Relaxed structures from a DFT study of interstitial H next to interstitial H in InP (F-43m)

They can include metastable forms and reference structures, such as a clean host or a free molecule. Learned potentials proposed many of the starting structures, and made any amorphous part.

A periodic cell (H2In128P128, charge +2), relaxed in HSE06:
258
Lattice="-11.8042 11.8042 11.8042 11.8042 -11.8042 11.8042 11.8042 11.8042 -11.8042" pbc="T T T"
In 11.827 8.859 -8.846
In 8.875 11.857 -8.825
P 13.283 7.374 -7.377
P 10.336 10.34 -7.387
P 7.378 13.312 -7.375
In 11.823 5.9 -5.895
In 5.863 5.812 -5.807
In 8.921 8.913 -5.836
In 5.932 11.889 -5.847
P 7.394 4.384 -4.385
P 13.286 4.423 -4.423
P 4.424 7.378 -4.418
P 10.345 7.367 -4.409
P 16.23 7.376 -4.43
P 7.371 10.342 -4.418
P 13.275 10.325 -4.429
P 4.417 13.314 -4.396
In 11.802 2.955 -2.954
In 17.7 2.976 -2.971
In 14.757 5.906 -2.952
In 5.894 2.922 -2.922
In 2.941 5.893 -2.939
In 8.856 5.901 -2.932
In 5.904 8.855 -2.937
In 11.816 8.854 -2.937
In 2.954 11.806 -2.942
In 8.86 11.817 -2.938
In 5.907 14.779 -2.93
In 2.955 17.712 -2.95
P 7.379 1.46 -1.462
P 13.277 1.48 -1.478
P 19.198 1.512 -1.505
P 4.423 4.422 -1.474
P 10.331 4.424 -1.471
P 16.232 4.433 -1.477
P 1.475 7.379 -1.475
P 7.376 7.377 -1.473
P 13.285 7.375 -1.471
P 4.428 10.33 -1.474
P 10.328 10.327 -1.476
P 1.477 13.279 -1.473
P 7.377 13.285 -1.472
P 4.424 16.243 -1.465
P 1.478 19.187 -1.476
In 17.696 0.08 -0.062
In 0.001 0 0.003
In 5.898 -0.009 0.008
In 11.765 0.037 -0.012
In 2.946 2.948 0.002
In 8.839 2.961 -0.001
In 14.744 2.969 -0.011
In 0.001 5.904 0
In 5.896 5.901 0
In 11.803 5.907 0
In 2.956 8.848 0
In 8.852 8.855 0.002
In 0.019 11.781 -0.007
In 5.906 11.806 0.001
In 11.8 11.799 0.002
In 2.959 14.752 -0.001
In 0.024 17.692 -0.015
P 19.223 -1.401 1.416
P 1.477 -1.473 1.474
P 7.377 -1.479 1.479
P 13.233 -1.427 1.487
P -1.47 1.488 1.469
P 4.424 1.474 1.473
P 10.309 1.494 1.481
P 16.224 1.491 1.474
P 1.477 4.429 1.473
P 7.37 4.432 1.475
P 13.277 4.434 1.476
P -1.475 7.376 1.474
P 4.428 7.377 1.474
P 10.326 7.379 1.472
P 1.485 10.319 1.477
P 7.378 10.33 1.474
P 13.275 10.324 1.473
P -1.446 13.245 1.489
P 4.43 13.279 1.474
P 10.327 13.279 1.472
P 1.481 16.225 1.476
P -1.451 19.176 1.475
In 17.371 -2.397 2.717
In 11.772 -2.94 2.947
In 8.845 0.003 2.948
In 5.899 2.949 2.945
In 11.776 2.984 2.943
In 17.701 2.977 2.948
In 2.952 5.904 2.946
In 8.845 5.91 2.943
In 14.755 5.909 2.947
In 0 8.85 2.947
In 5.902 8.854 2.945
In 11.799 8.851 2.949
In 2.964 11.795 2.945
In 8.851 11.804 2.949
In 0.04 14.723 2.95
In 5.902 14.755 2.95
In -2.83 17.621 2.92
In 2.957 17.705 2.949
In 2.953 0.002 2.95
In 14.669 0.103 2.95
In 0.005 2.962 2.951
In -2.95 5.908 2.952
In -2.95 11.784 2.953
P 13.242 -4.417 4.441
P 4.422 -1.483 4.418
P 10.318 -1.469 4.431
P 1.474 1.478 4.421
P 7.372 1.475 4.423
P -1.472 4.433 4.424
P 4.424 4.425 4.42
P 10.313 4.444 4.429
P 16.228 4.437 4.429
P 1.475 7.376 4.421
P 7.375 7.382 4.422
P 13.283 7.383 4.42
P -1.473 10.321 4.428
P 4.434 10.327 4.424
P 10.327 10.331 4.423
P -4.422 13.264 4.432
P 1.496 13.26 4.432
P 7.378 13.28 4.424
P -1.429 16.177 4.448
P 4.428 16.231 4.423
P 16.125 -1.326 4.543
P 13.232 1.53 4.454
P -4.225 18.959 4.618
In 11.776 -5.913 5.924
In 2.954 -2.951 5.903
In 8.846 -2.955 5.902
In 14.715 -2.977 5.935
In 0.01 0.013 5.908
In 5.905 -0.018 5.883
In 11.791 -0.001 5.909
In 8.855 2.943 5.89
In -2.939 2.975 5.914
In 2.947 2.955 5.891
In 14.757 2.975 5.912
In -5.9 5.909 5.905
In 0 5.907 5.898
In 5.908 5.894 5.882
In 11.817 5.904 5.887
In -2.957 8.852 5.898
In 2.942 8.861 5.883
In 8.849 8.858 5.89
In 14.752 8.85 5.907
In -5.907 11.792 5.909
In 0 11.8 5.898
In 5.902 11.808 5.895
In 11.798 11.799 5.904
In -2.947 14.729 5.913
In 2.955 14.759 5.896
In 8.849 14.752 5.901
P 4.408 1.445 7.347
P 7.381 -7.368 7.367
P 10.32 -4.422 7.385
P 7.374 -1.48 7.374
P 13.272 -1.468 7.389
P -1.475 1.48 7.379
P 10.323 1.477 7.381
P -4.427 4.434 7.383
P 1.473 4.424 7.375
P 7.376 4.419 7.369
P 13.276 4.439 7.384
P -7.378 7.379 7.379
P -1.484 7.374 7.37
P 4.425 7.375 7.351
P 10.35 7.395 7.354
P -4.428 10.324 7.379
P 1.476 10.326 7.374
P 7.378 10.33 7.376
P -7.378 13.27 7.384
P -1.47 13.267 7.385
P 4.432 13.287 7.371
In 5.9 -2.956 8.849
In 8.856 -0.015 8.845
In 5.908 2.885 8.789
In 11.815 2.943 8.846
In 2.944 5.925 8.816
In 8.912 5.884 8.786
In -0.024 8.862 8.829
In 5.872 8.861 8.811
In 2.939 11.826 8.83
In 8.854 11.804 8.847
In 11.8 -8.857 8.857
In 8.847 -5.9 8.856
In 11.798 -2.954 8.86
In 2.946 -0.012 8.854
In -0.002 2.955 8.857
In -2.953 5.908 8.857
In -5.904 8.852 8.855
In 11.809 8.858 8.858
In -8.857 11.797 8.859
In -2.957 11.799 8.854
P 10.332 -7.371 10.325
P 7.375 -4.425 10.328
P 4.424 -1.483 10.324
P 10.326 -1.479 10.331
P 1.471 1.47 10.325
P 7.377 1.462 10.321
P -1.477 4.427 10.33
P 4.386 4.362 10.27
P 10.333 4.42 10.324
P -4.429 7.379 10.33
P 1.45 7.369 10.303
P 7.411 7.388 10.265
P -7.379 10.326 10.331
P -1.48 10.328 10.329
P 4.43 10.348 10.311
P 10.318 10.325 10.337
In 6.255 5.51 11.434
In 2.818 8.967 11.703
In 8.859 -8.833 11.806
In 5.901 -5.896 11.802
In 2.952 -2.954 11.808
In 8.853 -2.957 11.804
In 5.908 -0.024 11.796
In 2.942 2.908 11.827
In 8.917 2.875 11.785
In -2.953 2.954 11.808
In -5.901 5.907 11.811
In -0.016 5.905 11.807
In 8.877 8.815 11.8
In -8.849 8.853 11.807
In -2.959 8.855 11.802
H 5.205 7.014 12.686
P 7.378 -7.369 13.278
P 4.428 -4.426 13.279
P 7.378 -1.484 13.28
P 4.425 1.444 13.278
P -4.428 4.427 13.281
P 1.474 4.419 13.271
P 7.428 4.351 13.304
P -7.379 7.379 13.281
P -1.483 7.377 13.279
P 4.167 7.606 13.452
In 5.899 -2.955 14.756
In 2.94 -0.022 14.765
In -0.011 2.939 14.76
In 5.886 2.893 14.763
In -2.958 5.898 14.758
In -5.902 8.849 14.753
In 2.868 5.824 14.857
H 6.737 7.864 15.523
P 7.376 -4.426 16.229
P 4.425 -1.482 16.235
P 1.471 1.468 16.229
P -1.478 4.423 16.229
P 4.436 4.396 16.24
P -4.427 7.378 16.228
In 2.934 2.923 17.724
In -5.904 5.906 17.7
P 1.473 -1.475 19.183
P -1.476 1.474 19.181
P 1.473 4.424 19.182
P 1.471 1.472 22.133

A periodic cell (H2In128P128), relaxed in HSE06:
258
Lattice="-11.8042 11.8042 11.8042 11.8042 -11.8042 11.8042 11.8042 11.8042 -11.8042" pbc="T T T"
In 11.806 8.862 -8.855
P 7.378 7.38 -7.378
P 13.278 7.381 -7.378
P 10.328 10.335 -7.377
P 7.372 13.28 -7.374
In 5.903 5.903 -5.905
In 11.804 5.905 -5.903
In 14.752 8.844 -5.89
In 8.855 8.857 -5.904
In 5.899 11.804 -5.899
In 8.839 14.752 -5.889
P 13.279 4.428 -4.428
P 10.329 7.38 -4.428
P 16.233 7.373 -4.421
P 7.377 10.33 -4.427
P 13.28 10.326 -4.421
P 4.424 13.28 -4.424
P 10.325 13.28 -4.421
P 7.369 16.234 -4.419
In 11.804 2.951 -2.953
In 8.856 5.903 -2.953
In 5.902 8.855 -2.952
In 14.754 5.899 -2.948
In 11.803 8.852 -2.948
In 2.949 11.803 -2.949
In 8.85 11.804 -2.948
In 5.896 14.755 -2.946
In 2.95 17.709 -2.95
P 13.279 1.476 -1.477
P 10.33 4.427 -1.477
P 16.23 4.425 -1.475
P 4.453 4.45 -1.503
P 1.474 7.374 -1.474
P 7.383 7.383 -1.478
P 13.279 7.377 -1.474
P 4.425 10.327 -1.475
P 10.329 10.33 -1.475
P 1.475 13.28 -1.474
P 7.374 13.28 -1.473
P 4.423 16.233 -1.473
P 1.476 19.185 -1.474
In 5.91 0.001 0.002
In 11.804 0.002 0
In 14.754 2.95 0
In 2.995 2.97 -0.045
In 8.855 2.952 -0.002
In 20.648 2.95 0.002
In 0.001 5.894 0.002
In 5.913 5.912 0.003
In 11.804 5.901 0.001
In 2.951 8.85 0
In 8.855 8.856 0.001
In 0.001 11.803 0.002
In 5.9 11.803 0.001
In 2.949 14.757 0.002
In -0.001 17.71 0
P 1.475 -1.465 1.475
P 7.383 -1.478 1.476
P 13.279 -1.474 1.476
H 1.472 1.101 1.477
P 4.445 1.476 1.475
P 10.328 1.476 1.476
P 16.23 1.476 1.476
P 22.114 1.475 1.475
H 1.478 1.85 1.476
P 1.475 4.416 1.475
P 7.383 4.429 1.475
P 13.279 4.425 1.476
P 19.176 4.429 1.476
P -1.475 7.374 1.475
P 4.425 7.374 1.476
P 10.33 7.379 1.475
P 1.475 10.325 1.476
P 7.376 10.328 1.476
P -1.474 13.28 1.476
P 4.424 13.28 1.476
P 1.475 16.234 1.476
P -1.475 19.185 1.476
In 20.648 0.001 2.949
In 5.91 2.95 2.95
In 2.948 5.894 2.949
In -2.95 11.803 2.95
In 2.949 11.803 2.95
In 0.001 14.756 2.95
In 5.9 14.756 2.95
In 11.804 -2.95 2.95
In 17.703 -2.953 2.952
In 2.995 -0.019 2.995
In 8.855 -0.001 2.953
In 14.754 0.002 2.951
In 11.804 2.95 2.951
In -0.045 2.971 2.995
In 17.704 2.952 2.953
In 8.855 5.904 2.952
In 14.754 5.901 2.95
In -0.001 8.85 2.951
In 5.9 8.851 2.951
In 11.804 8.854 2.951
In 8.851 11.804 2.95
In -2.951 17.709 2.951
In 2.951 17.71 2.951
P 7.383 -4.432 4.429
P 13.279 -4.425 4.425
P 10.33 -1.476 4.428
P 16.23 -1.474 4.426
P 1.475 1.476 4.445
P 7.382 1.475 4.43
P 13.279 1.476 4.428
P 4.426 4.42 4.427
P 10.329 4.425 4.426
P 16.228 4.427 4.428
P 1.476 7.374 4.426
P 7.376 7.375 4.426
P 13.279 7.377 4.425
P -1.475 10.327 4.426
P 4.423 10.327 4.424
P 10.327 10.328 4.425
P -4.424 13.28 4.424
P 1.475 13.28 4.425
P 7.374 13.28 4.424
P -1.473 16.233 4.424
P 4.425 16.232 4.426
P 4.453 -1.499 4.454
P -1.503 4.45 4.454
In 5.902 -5.904 5.903
In 11.803 -5.9 5.899
In 8.856 -2.952 5.904
In 14.754 -2.948 5.899
In 0.001 0.001 5.911
In 5.915 0.003 5.916
In 11.804 0 5.904
In 2.949 2.95 5.911
In 8.855 2.951 5.905
In 14.754 2.951 5.904
In -5.906 5.903 5.904
In 0.002 5.912 5.914
In 5.899 5.898 5.9
In 11.804 5.899 5.899
In -2.952 8.855 5.903
In 2.95 8.851 5.901
In 8.851 8.852 5.899
In -5.9 11.804 5.899
In 0.001 11.803 5.9
In 5.896 11.804 5.897
In 11.802 11.803 5.9
In -2.946 14.755 5.897
In 2.949 14.756 5.9
In 8.85 14.755 5.899
P 7.377 -7.379 7.378
P 10.329 -4.429 7.379
P 16.233 -4.421 7.372
P 7.385 -1.478 7.385
P 13.279 -1.476 7.379
P 4.429 1.475 7.383
P 10.33 1.476 7.38
P 1.474 4.429 7.383
P 7.377 4.426 7.377
P 13.279 4.428 7.379
P -7.379 7.38 7.379
P -1.479 7.383 7.384
P 4.425 7.375 7.376
P 10.325 7.372 7.372
P -4.427 10.33 7.378
P 1.475 10.328 7.376
P 7.369 10.326 7.37
P 13.279 10.326 7.372
P -7.375 13.28 7.373
P -1.474 13.28 7.375
P 4.424 13.28 7.375
P 10.325 13.279 7.373
P -4.419 16.234 7.37
In 14.752 -5.892 8.842
In 11.806 8.844 8.842
In 8.839 11.808 8.84
In -5.889 14.752 8.84
In 8.855 -5.906 8.855
In 5.903 -2.952 8.856
In 11.804 -2.953 8.854
In 2.952 -0.001 8.855
In 8.858 0 8.858
In -0.002 2.952 8.855
In 5.904 2.951 8.856
In 11.805 2.952 8.855
In -2.953 5.903 8.856
In 2.951 5.904 8.856
In 8.852 5.9 8.852
In -5.905 8.857 8.856
In 0 8.856 8.856
In 5.898 8.852 8.851
In -2.949 11.804 8.851
In 2.95 11.804 8.851
In 5.898 14.755 8.851
P 10.328 -7.384 10.329
P 7.379 -4.429 10.33
P 4.427 -1.476 10.331
P 10.331 -1.478 10.332
P 1.475 1.476 10.328
P 7.38 1.476 10.331
P -1.478 4.427 10.331
P 4.425 4.425 10.329
P 10.329 4.428 10.329
P -4.429 7.38 10.33
P 1.475 7.379 10.33
P 7.371 7.373 10.326
P -7.378 10.335 10.329
P -1.475 10.33 10.33
P 4.424 10.328 10.327
P 10.301 10.305 10.301
P -4.422 13.28 10.325
P 7.372 13.279 10.325
In 5.899 -5.9 11.804
In 2.95 -2.95 11.805
In 8.854 -2.953 11.805
In 0 0.002 11.804
In 5.903 0 11.805
In 2.95 2.95 11.804
In -2.953 2.951 11.805
In 8.854 2.952 11.806
In -5.904 5.905 11.805
In 0 5.902 11.805
In 5.899 5.899 11.805
In 8.841 8.844 11.807
In -8.856 8.861 11.807
In -2.949 8.852 11.804
In 2.95 8.854 11.805
In 5.899 11.803 11.802
In 11.759 11.785 11.759
P 4.424 -4.425 13.28
P 1.475 -1.474 13.28
P 7.378 -1.477 13.28
P -1.477 1.476 13.28
P 4.427 1.476 13.28
P -4.429 4.428 13.28
P 1.475 4.425 13.28
P 7.378 4.428 13.28
P -7.379 7.381 13.279
P -1.474 7.377 13.28
P 4.424 7.377 13.28
P 7.371 10.326 13.279
In 8.841 -5.893 14.753
In 5.899 -2.948 14.754
In 2.95 0.002 14.755
In 0 2.95 14.755
In 5.903 2.951 14.754
In -2.949 5.899 14.754
In 2.95 5.901 14.755
In -5.891 8.844 14.753
P 7.371 -4.421 16.234
P 4.425 -1.474 16.23
P 1.475 1.476 16.231
P -1.475 4.425 16.23
P 4.427 4.427 16.229
In 2.951 -2.953 17.703
In 2.952 2.952 17.704
P 1.475 4.429 19.176
In 2.949 0.001 20.648
In 0.001 2.95 20.648
P 1.475 1.476 22.114

A periodic cell (H2In128P128, charge +2), relaxed in DD-r2SCAN (10.3% exact exchange):
258
Lattice="-11.784 11.784 11.784 11.784 -11.784 11.784 11.784 11.784 -11.784" pbc="T T T"
In 11.807 8.843 -8.83
In 8.861 11.838 -8.81
P 13.261 7.361 -7.363
P 10.32 10.323 -7.374
P 7.366 13.288 -7.361
In 11.802 5.89 -5.885
In 5.853 5.802 -5.797
In 8.902 8.902 -5.829
In 5.922 11.87 -5.834
P 7.381 4.376 -4.377
P 13.263 4.415 -4.415
P 4.417 7.364 -4.409
P 10.324 7.356 -4.404
P 16.202 7.363 -4.421
P 7.357 10.325 -4.408
P 13.252 10.306 -4.421
P 4.408 13.292 -4.386
In 17.671 2.97 -2.964
In 5.885 2.916 -2.916
In 11.782 2.949 -2.948
In 2.936 5.882 -2.933
In 8.841 5.89 -2.927
In 14.732 5.895 -2.946
In 5.894 8.839 -2.931
In 11.795 8.837 -2.933
In 2.949 11.786 -2.936
In 8.845 11.797 -2.932
In 5.897 14.754 -2.923
In 2.951 17.682 -2.943
P 7.367 1.457 -1.458
P 13.255 1.477 -1.474
P 19.166 1.509 -1.5
P 4.416 4.414 -1.47
P 10.314 4.416 -1.468
P 16.204 4.424 -1.474
P 1.473 7.366 -1.472
P 7.363 7.364 -1.47
P 13.261 7.362 -1.469
P 4.421 10.312 -1.47
P 10.31 10.309 -1.473
P 1.474 13.256 -1.469
P 7.365 13.262 -1.468
P 4.416 16.216 -1.461
P 1.476 19.154 -1.472
In 17.668 0.078 -0.059
In 0.002 0 0.004
In 5.889 -0.01 0.009
In 11.747 0.035 -0.01
In 2.942 2.942 0.003
In 8.825 2.955 0
In 14.72 2.963 -0.009
In 0.001 5.893 0.002
In 5.886 5.89 0.001
In 11.783 5.896 0.001
In 2.951 8.833 0.001
In 8.837 8.84 0.003
In 14.731 8.834 0.004
In 0.018 11.761 -0.006
In 5.896 11.785 0.002
In 11.78 11.778 0.003
In 2.954 14.727 0
In 0.024 17.662 -0.014
P 19.193 -1.401 1.417
P 1.475 -1.471 1.472
P 7.365 -1.477 1.478
P 13.214 -1.427 1.486
P -1.467 1.486 1.467
P 4.417 1.471 1.472
P 10.293 1.491 1.479
P 16.197 1.487 1.473
P 1.475 4.422 1.471
P 7.358 4.423 1.474
P 13.255 4.425 1.474
P -1.472 7.363 1.472
P 4.421 7.364 1.473
P 10.308 7.365 1.471
P 1.483 10.301 1.476
P 7.366 10.311 1.472
P 13.252 10.305 1.471
P -1.444 13.222 1.488
P 4.423 13.255 1.473
P 10.31 13.255 1.471
P 1.479 16.197 1.475
P -1.447 19.143 1.473
In 17.35 -2.4 2.722
In 11.753 -2.936 2.943
In 2.949 0.002 2.947
In 8.831 0.003 2.945
In 14.647 0.1 2.947
In 5.889 2.944 2.941
In 0.006 2.957 2.947
In 11.756 2.978 2.94
In 17.671 2.971 2.944
In -2.945 5.898 2.948
In 2.947 5.894 2.942
In 8.83 5.9 2.939
In 14.73 5.898 2.943
In 0 8.834 2.943
In 5.893 8.838 2.941
In 11.779 8.836 2.945
In -2.944 11.763 2.949
In 2.959 11.775 2.941
In 8.836 11.784 2.945
In 0.04 14.698 2.946
In 5.892 14.729 2.946
In -2.826 17.592 2.915
In 2.952 17.674 2.945
P 7.365 -4.419 4.418
P 13.223 -4.412 4.432
P 4.414 -1.481 4.412
P 10.302 -1.467 4.425
P 1.472 1.475 4.414
P 7.36 1.472 4.417
P 13.211 1.526 4.448
P -1.469 4.425 4.417
P 4.418 4.417 4.414
P 10.295 4.436 4.423
P 16.201 4.429 4.422
P -4.421 7.365 4.418
P 1.473 7.363 4.415
P 7.363 7.368 4.416
P 13.26 7.37 4.413
P -1.469 10.303 4.422
P 4.427 10.308 4.418
P 10.309 10.312 4.416
P -4.413 13.24 4.426
P 1.494 13.237 4.426
P 7.366 13.257 4.417
P -1.428 16.149 4.441
P 4.42 16.203 4.417
P 16.1 -1.327 4.538
P -4.224 18.93 4.606
In 5.891 -5.889 5.887
In 11.757 -5.903 5.914
In 14.69 -2.973 5.926
In 2.95 -2.947 5.894
In 8.832 -2.95 5.893
In 0.011 0.013 5.899
In 5.895 -0.018 5.875
In 11.771 -0.001 5.9
In 2.943 2.95 5.882
In 8.84 2.938 5.882
In -2.934 2.969 5.904
In 14.731 2.97 5.904
In -5.89 5.898 5.896
In 0.001 5.897 5.889
In 5.898 5.884 5.873
In 11.796 5.894 5.878
In -2.952 8.836 5.889
In 2.938 8.846 5.874
In 8.834 8.842 5.881
In 14.727 8.834 5.898
In -5.897 11.77 5.9
In 0.001 11.779 5.89
In 5.892 11.788 5.886
In 11.779 11.778 5.894
In -2.942 14.703 5.904
In 2.95 14.733 5.888
In 8.835 14.726 5.892
P 4.401 1.443 7.337
P 4.418 7.362 7.34
P 10.332 7.383 7.343
P 7.369 -7.356 7.355
P 13.255 -7.368 7.365
P 10.303 -4.414 7.372
P 7.361 -1.477 7.363
P 13.249 -1.466 7.378
P -1.473 1.477 7.367
P 10.305 1.474 7.37
P -4.419 4.426 7.371
P 1.47 4.416 7.364
P 7.363 4.411 7.358
P 13.253 4.431 7.373
P -7.365 7.366 7.367
P -1.481 7.361 7.359
P -4.419 10.306 7.368
P 1.475 10.308 7.364
P 7.366 10.312 7.364
P -7.365 13.247 7.373
P -1.467 13.244 7.373
P 4.425 13.263 7.359
In 11.781 -8.842 8.842
In 8.833 -5.891 8.842
In 5.891 -2.952 8.834
In 11.778 -2.949 8.846
In 2.941 -0.013 8.84
In 8.841 -0.014 8.831
In -0.002 2.949 8.842
In 5.896 2.882 8.778
In 11.794 2.938 8.833
In -2.948 5.898 8.843
In 2.938 5.914 8.802
In 8.896 5.874 8.774
In -5.894 8.836 8.841
In -0.023 8.847 8.816
In 5.864 8.846 8.798
In 11.789 8.842 8.844
In -8.841 11.776 8.845
In -2.951 11.778 8.84
In 2.935 11.805 8.816
In 8.84 11.784 8.833
P 10.315 -7.359 10.308
P 7.363 -4.417 10.311
P 4.416 -1.481 10.307
P 10.308 -1.477 10.314
P 1.468 1.467 10.308
P 7.363 1.46 10.306
P -1.474 4.419 10.313
P 4.376 4.357 10.256
P 10.315 4.413 10.309
P -4.421 7.366 10.314
P 1.448 7.356 10.288
P 7.397 7.375 10.25
P -7.365 10.308 10.314
P -1.476 10.31 10.313
P 4.425 10.33 10.295
P 10.3 10.308 10.32
In 6.238 5.507 11.422
In 2.818 8.948 11.684
In 8.844 -8.818 11.786
In 5.891 -5.886 11.782
In 8.838 -2.953 11.785
In 5.898 -0.025 11.777
In -2.948 2.948 11.79
In 2.936 2.901 11.807
In 8.9 2.872 11.767
In -5.89 5.897 11.792
In -0.016 5.894 11.788
In -8.833 8.838 11.788
In -2.953 8.84 11.783
In 8.863 8.8 11.781
H 5.214 7.003 12.665
P 1.471 4.41 13.249
P 7.365 -7.357 13.256
P 4.42 -4.419 13.257
P 7.366 -1.482 13.259
P 4.418 1.441 13.257
P 7.412 4.347 13.284
P -4.42 4.419 13.259
P -7.366 7.366 13.26
P -1.48 7.364 13.258
P 4.171 7.586 13.429
In 5.889 -2.951 14.732
In 2.935 -0.023 14.74
In -0.011 2.933 14.735
In 5.876 2.887 14.739
In -2.952 5.888 14.734
In -5.892 8.834 14.73
In 2.866 5.81 14.83
H 6.714 7.841 15.485
P 4.418 -1.48 16.208
P 1.469 1.465 16.202
P -1.474 4.415 16.202
P 4.43 4.386 16.214
In 2.93 2.917 17.695
P -1.473 1.471 19.149
P 1.47 -1.473 19.152
P 1.469 1.469 22.096
